Relaxed structures from a DFT study of atomic H adsorbed on Co/Si-terminated CoSi(100) precovered with 7.7 O per nm²

They can include metastable forms and reference structures, such as a clean host or a free molecule. Learned potentials proposed many of the starting structures, and made any amorphous part.

A slab (Co48HO9Si48), relaxed in rev-vdW-DF2 with the first 48 atoms held:
106
Lattice="12.4992 0 0 -3.1248 9.3744 0 0 0 22.5" pbc="T T F"
Co 0 2.219 6
Co 6.25 2.219 6
Co 3.125 5.344 6
Co 9.374 5.344 6
Co 0 8.469 6
Co 6.25 8.469 6
Si 0.983 0 6.055
Si 7.232 0 6.055
Si 4.107 3.125 6.055
Si 10.357 3.125 6.055
Si 0.983 6.25 6.055
Si 7.232 6.25 6.055
Si 4.687 0.58 6.874
Si 10.937 0.58 6.874
Co 2.468 1.562 6.929
Co 8.718 1.562 6.929
Si 1.562 3.704 6.874
Si 7.812 3.704 6.874
Co -0.657 4.687 6.929
Co 5.593 4.687 6.929
Si -1.562 6.829 6.874
Si 4.687 6.829 6.874
Co 2.468 7.812 6.929
Co 8.718 7.812 6.929
Co 4.687 2.468 8.21
Co 10.937 2.468 8.21
Co 1.562 5.593 8.21
Co 7.812 5.593 8.21
Co -1.562 8.718 8.21
Co 4.687 8.718 8.21
Si 0.58 1.562 8.264
Si 6.829 1.562 8.264
Si 3.704 4.687 8.264
Si 9.954 4.687 8.264
Si 0.58 7.812 8.264
Si 6.829 7.812 8.264
Co 5.344 0 9.139
Co 11.594 0 9.139
Si 3.125 0.983 9.084
Si 9.374 0.983 9.084
Co 2.219 3.125 9.139
Co 8.469 3.125 9.139
Si 0 4.107 9.084
Si 6.25 4.107 9.084
Co -0.906 6.25 9.139
Co 5.344 6.25 9.139
Si 3.125 7.232 9.084
Si 9.374 7.232 9.084
Co 6.271 2.227 10.377
Co -0.007 2.252 10.399
Co 3.096 5.347 10.413
Co 9.367 5.348 10.407
Co 0.038 8.487 10.407
Co 6.248 8.489 10.358
Si 0.978 0.031 10.454
Si 4.119 3.104 10.481
Si 10.347 3.119 10.545
Si 0.96 6.239 10.535
Si 7.227 6.297 10.53
Si 7.229 0.063 10.558
Si 4.708 6.814 11.23
Si 10.889 0.524 11.335
Si 4.772 0.586 11.326
Co 2.443 1.578 11.331
Si 1.514 3.716 11.298
Si 7.77 3.681 11.279
Co 5.623 4.658 11.312
Si -1.589 6.832 11.256
Co 8.71 7.839 11.308
Co 8.789 1.536 11.417
Co -0.709 4.68 11.428
Co 2.442 7.788 11.415
Co 4.647 8.55 12.536
Co -1.538 8.741 12.511
Co 4.703 2.433 12.591
Co 7.838 5.681 12.637
Co 11.115 2.433 12.688
Si 3.78 4.648 12.661
Co 1.576 5.573 12.727
Si 0.56 7.845 12.744
Si 0.785 1.541 12.937
Si 9.882 4.741 13.018
Co 8.28 3.29 13.331
Co 2.295 3.269 13.445
Co 5.29 6.127 13.367
Co -1.03 6.449 13.429
Co 11.672 0.192 13.462
Si 3.181 0.906 13.466
Si 9.399 7.3 13.456
Co 5.233 0.037 13.575
Si 9.092 1.094 13.635
Si -0.242 4.126 13.632
Si 3.207 7.027 13.593
Si 6.247 4.223 13.741
Si 6.842 7.469 13.889
O 5.884 8.845 14.082
O 10.558 1.494 14.32
O 1.914 1.613 14.419
Si 6.163 1.844 14.403
O 1.184 4.479 14.396
O -1.536 4.846 14.483
O 7.86 1.774 14.589
O 8.268 7.935 14.681
H 5.489 6.534 14.845
O 2.773 8.071 14.763
O 5.833 3.316 15.143

A slab (Co48HO9Si48), relaxed in rev-vdW-DF2 with the first 48 atoms held:
106
Lattice="12.4992 0 0 -3.1248 9.3744 0 0 0 22.5" pbc="T T F"
Co 0 2.219 6
Co 6.25 2.219 6
Co 3.125 5.344 6
Co 9.374 5.344 6
Co 0 8.469 6
Co 6.25 8.469 6
Si 0.983 0 6.055
Si 7.232 0 6.055
Si 4.107 3.125 6.055
Si 10.357 3.125 6.055
Si 0.983 6.25 6.055
Si 7.232 6.25 6.055
Si 4.687 0.58 6.874
Si 10.937 0.58 6.874
Co 2.468 1.562 6.929
Co 8.718 1.562 6.929
Si 1.562 3.704 6.874
Si 7.812 3.704 6.874
Co -0.657 4.687 6.929
Co 5.593 4.687 6.929
Si -1.562 6.829 6.874
Si 4.687 6.829 6.874
Co 2.468 7.812 6.929
Co 8.718 7.812 6.929
Co 4.687 2.468 8.21
Co 10.937 2.468 8.21
Co 1.562 5.593 8.21
Co 7.812 5.593 8.21
Co -1.562 8.718 8.21
Co 4.687 8.718 8.21
Si 0.58 1.562 8.264
Si 6.829 1.562 8.264
Si 3.704 4.687 8.264
Si 9.954 4.687 8.264
Si 0.58 7.812 8.264
Si 6.829 7.812 8.264
Co 5.344 0 9.139
Co 11.594 0 9.139
Si 3.125 0.983 9.084
Si 9.374 0.983 9.084
Co 2.219 3.125 9.139
Co 8.469 3.125 9.139
Si 0 4.107 9.084
Si 6.25 4.107 9.084
Co -0.906 6.25 9.139
Co 5.344 6.25 9.139
Si 3.125 7.232 9.084
Si 9.374 7.232 9.084
Si 0.98 0.039 10.447
Co -0.017 2.235 10.398
Co 6.283 2.219 10.418
Co 9.378 5.344 10.402
Co 3.141 5.357 10.446
Co 0.03 8.485 10.391
Co 6.25 8.492 10.364
Si 4.128 3.108 10.474
Si 10.339 3.094 10.54
Si 0.975 6.246 10.495
Si 7.238 6.317 10.494
Si 4.105 9.369 10.537
Si -1.579 6.836 11.241
Si 4.706 0.581 11.302
Co 2.478 1.584 11.324
Si 1.51 3.709 11.272
Si 7.82 3.712 11.288
Co 5.611 4.678 11.322
Si 4.77 6.82 11.319
Co 8.72 7.849 11.302
Si 10.88 0.514 11.358
Co -0.726 4.663 11.386
Co 2.457 7.785 11.384
Co 8.724 1.514 11.492
Co -1.519 8.757 12.49
Co 4.743 2.466 12.636
Co 1.489 5.569 12.618
Co 7.884 5.703 12.571
Co 4.557 8.574 12.622
Co 11.085 2.425 12.7
Si 3.761 4.644 12.727
Si 0.553 7.868 12.68
Si 0.781 1.558 12.88
Si 9.924 4.779 12.912
Si 6.798 1.486 12.962
Co 2.235 3.259 13.416
Co 8.379 3.289 13.431
Co -0.993 6.452 13.402
Si 9.476 7.316 13.446
Co 11.724 0.188 13.473
Si 3.176 0.981 13.539
Si 6.319 4.035 13.453
Co 5.527 6.053 13.499
Co 5.182 0.033 13.576
Si -0.238 4.131 13.601
Si 3.043 7.132 13.641
Si 9.231 1.026 13.683
Si 7.006 7.453 13.938
O 5.977 8.78 14.096
O 3.773 5.668 14.187
O 10.644 1.495 14.398
O 1.825 1.615 14.419
O 7.857 1.684 14.436
O 1.17 4.487 14.384
O -1.544 4.85 14.432
O 8.413 7.946 14.723
O 2.346 8.01 14.818
H 6.011 6.51 14.94

A slab (Co48HO9Si48), relaxed in rev-vdW-DF2 with the first 48 atoms held:
106
Lattice="12.4992 0 0 -3.1248 9.3744 0 0 0 22.5" pbc="T T F"
Co 0 2.219 6
Co 6.25 2.219 6
Co 3.125 5.344 6
Co 9.374 5.344 6
Co 0 8.469 6
Co 6.25 8.469 6
Si 0.983 0 6.055
Si 7.232 0 6.055
Si 4.107 3.125 6.055
Si 10.357 3.125 6.055
Si 0.983 6.25 6.055
Si 7.232 6.25 6.055
Si 4.687 0.58 6.874
Si 10.937 0.58 6.874
Co 2.468 1.562 6.929
Co 8.718 1.562 6.929
Si 1.562 3.704 6.874
Si 7.812 3.704 6.874
Co -0.657 4.687 6.929
Co 5.593 4.687 6.929
Si -1.562 6.829 6.874
Si 4.687 6.829 6.874
Co 2.468 7.812 6.929
Co 8.718 7.812 6.929
Co 4.687 2.468 8.21
Co 10.937 2.468 8.21
Co 1.562 5.593 8.21
Co 7.812 5.593 8.21
Co -1.562 8.718 8.21
Co 4.687 8.718 8.21
Si 0.58 1.562 8.264
Si 6.829 1.562 8.264
Si 3.704 4.687 8.264
Si 9.954 4.687 8.264
Si 0.58 7.812 8.264
Si 6.829 7.812 8.264
Co 5.344 0 9.139
Co 11.594 0 9.139
Si 3.125 0.983 9.084
Si 9.374 0.983 9.084
Co 2.219 3.125 9.139
Co 8.469 3.125 9.139
Si 0 4.107 9.084
Si 6.25 4.107 9.084
Co -0.906 6.25 9.139
Co 5.344 6.25 9.139
Si 3.125 7.232 9.084
Si 9.374 7.232 9.084
Si 0.983 0.037 10.431
Co 6.264 2.228 10.398
Co 0.004 2.257 10.403
Co 3.101 5.339 10.413
Co 9.364 5.34 10.405
Co 0.051 8.5 10.421
Co 6.25 8.491 10.356
Si 7.234 0.065 10.543
Si 4.114 3.097 10.514
Si 10.35 3.116 10.532
Si 0.961 6.232 10.526
Si 7.228 6.293 10.496
Si -1.595 6.829 11.243
Si 4.735 6.81 11.25
Si 10.892 0.519 11.329
Si 4.787 0.58 11.326
Co 2.456 1.571 11.342
Si 1.525 3.741 11.306
Si 7.775 3.662 11.31
Co 5.62 4.647 11.338
Co 8.691 7.84 11.281
Co 8.799 1.534 11.432
Co -0.689 4.681 11.399
Co 2.447 7.755 11.362
Co 4.643 8.586 12.533
Co -1.584 8.729 12.456
Co 7.854 5.74 12.598
Co 4.6 2.385 12.673
Co 11.113 2.434 12.671
Si 3.742 4.694 12.662
Co 1.53 5.647 12.782
Si 0.536 7.824 12.841
Si 0.755 1.565 12.867
Si 9.897 4.799 12.9
Co 11.7 0.183 13.444
Co 2.267 3.299 13.444
Co 8.399 3.312 13.357
Co 5.292 6.115 13.421
Co -1.067 6.43 13.422
Co 2.424 9.223 13.395
Si 3.098 0.962 13.529
Si 3.21 7.083 13.516
Si 9.399 7.315 13.459
Si 9.197 1.115 13.643
Si -0.271 4.133 13.624
Si 6.371 4.219 13.566
Si 6.872 7.458 13.913
O 5.943 8.863 14.055
O 10.653 1.503 14.348
O 0.63 8.939 14.257
Si 6.408 1.465 14.408
O 1.781 1.617 14.41
O 1.143 4.481 14.409
O 5.63 2.959 14.505
O -1.583 4.832 14.453
O 8.019 1.835 14.681
O 8.292 7.937 14.706
H 5.648 6.588 14.888

A slab (Co48O9Si48), relaxed in rev-vdW-DF2 with the first 48 atoms held:
105
Lattice="12.4992 0 0 -3.1248 9.3744 0 0 0 22.5" pbc="T T F"
Co 0 2.219 6
Co 6.25 2.219 6
Co 3.125 5.344 6
Co 9.374 5.344 6
Co 0 8.469 6
Co 6.25 8.469 6
Si 0.983 0 6.055
Si 7.232 0 6.055
Si 4.107 3.125 6.055
Si 10.357 3.125 6.055
Si 0.983 6.25 6.055
Si 7.232 6.25 6.055
Si 4.687 0.58 6.874
Si 10.937 0.58 6.874
Co 2.468 1.562 6.929
Co 8.718 1.562 6.929
Si 1.562 3.704 6.874
Si 7.812 3.704 6.874
Co -0.657 4.687 6.929
Co 5.593 4.687 6.929
Si -1.562 6.829 6.874
Si 4.687 6.829 6.874
Co 2.468 7.812 6.929
Co 8.718 7.812 6.929
Co 4.687 2.468 8.21
Co 10.937 2.468 8.21
Co 1.562 5.593 8.21
Co 7.812 5.593 8.21
Co -1.562 8.718 8.21
Co 4.687 8.718 8.21
Si 0.58 1.562 8.264
Si 6.829 1.562 8.264
Si 3.704 4.687 8.264
Si 9.954 4.687 8.264
Si 0.58 7.812 8.264
Si 6.829 7.812 8.264
Co 5.344 0 9.139
Co 11.594 0 9.139
Si 3.125 0.983 9.084
Si 9.374 0.983 9.084
Co 2.219 3.125 9.139
Co 8.469 3.125 9.139
Si 0 4.107 9.084
Si 6.25 4.107 9.084
Co -0.906 6.25 9.139
Co 5.344 6.25 9.139
Si 3.125 7.232 9.084
Si 9.374 7.232 9.084
Si 0.983 0.04 10.431
Co 6.263 2.221 10.396
Co 0.003 2.26 10.403
Co 3.099 5.343 10.41
Co 9.363 5.342 10.408
Co 0.051 8.5 10.423
Co 6.251 8.491 10.358
Si 4.11 3.094 10.507
Si 10.348 3.117 10.536
Si 0.962 6.236 10.532
Si 7.221 6.293 10.508
Si 7.234 0.065 10.557
Si -1.595 6.834 11.242
Si 4.729 6.819 11.241
Si 10.888 0.518 11.334
Si 4.782 0.582 11.321
Co 2.452 1.575 11.34
Si 1.523 3.746 11.309
Si 7.773 3.662 11.311
Co 5.621 4.622 11.305
Co 8.695 7.842 11.266
Co 8.802 1.531 11.446
Co -0.691 4.685 11.4
Co 2.453 7.755 11.375
Co 4.663 8.602 12.548
Co -1.584 8.735 12.458
Co 7.841 5.735 12.604
Co 4.602 2.4 12.664
Co 11.114 2.443 12.672
Si 3.746 4.715 12.659
Co 1.533 5.653 12.788
Si 0.54 7.823 12.847
Si 0.758 1.572 12.876
Si 9.892 4.8 12.899
Co 5.315 6.132 13.328
Co 11.694 0.195 13.44
Co 2.273 3.314 13.448
Co 8.389 3.317 13.359
Co -1.085 6.445 13.423
Si 9.365 7.322 13.433
Co 2.448 9.243 13.383
Si 3.105 0.967 13.52
Si -0.276 4.144 13.627
Si 6.356 4.229 13.559
Si 3.244 7.087 13.552
Si 9.17 1.114 13.675
Si 6.769 7.455 14.142
O 0.657 8.949 14.246
O 5.889 8.892 14.185
O 10.643 1.511 14.34
Si 6.392 1.497 14.421
O 1.799 1.63 14.411
O 1.138 4.484 14.414
O 5.607 2.988 14.518
O -1.589 4.846 14.452
O 8.002 1.877 14.699
O 8.29 7.977 14.688
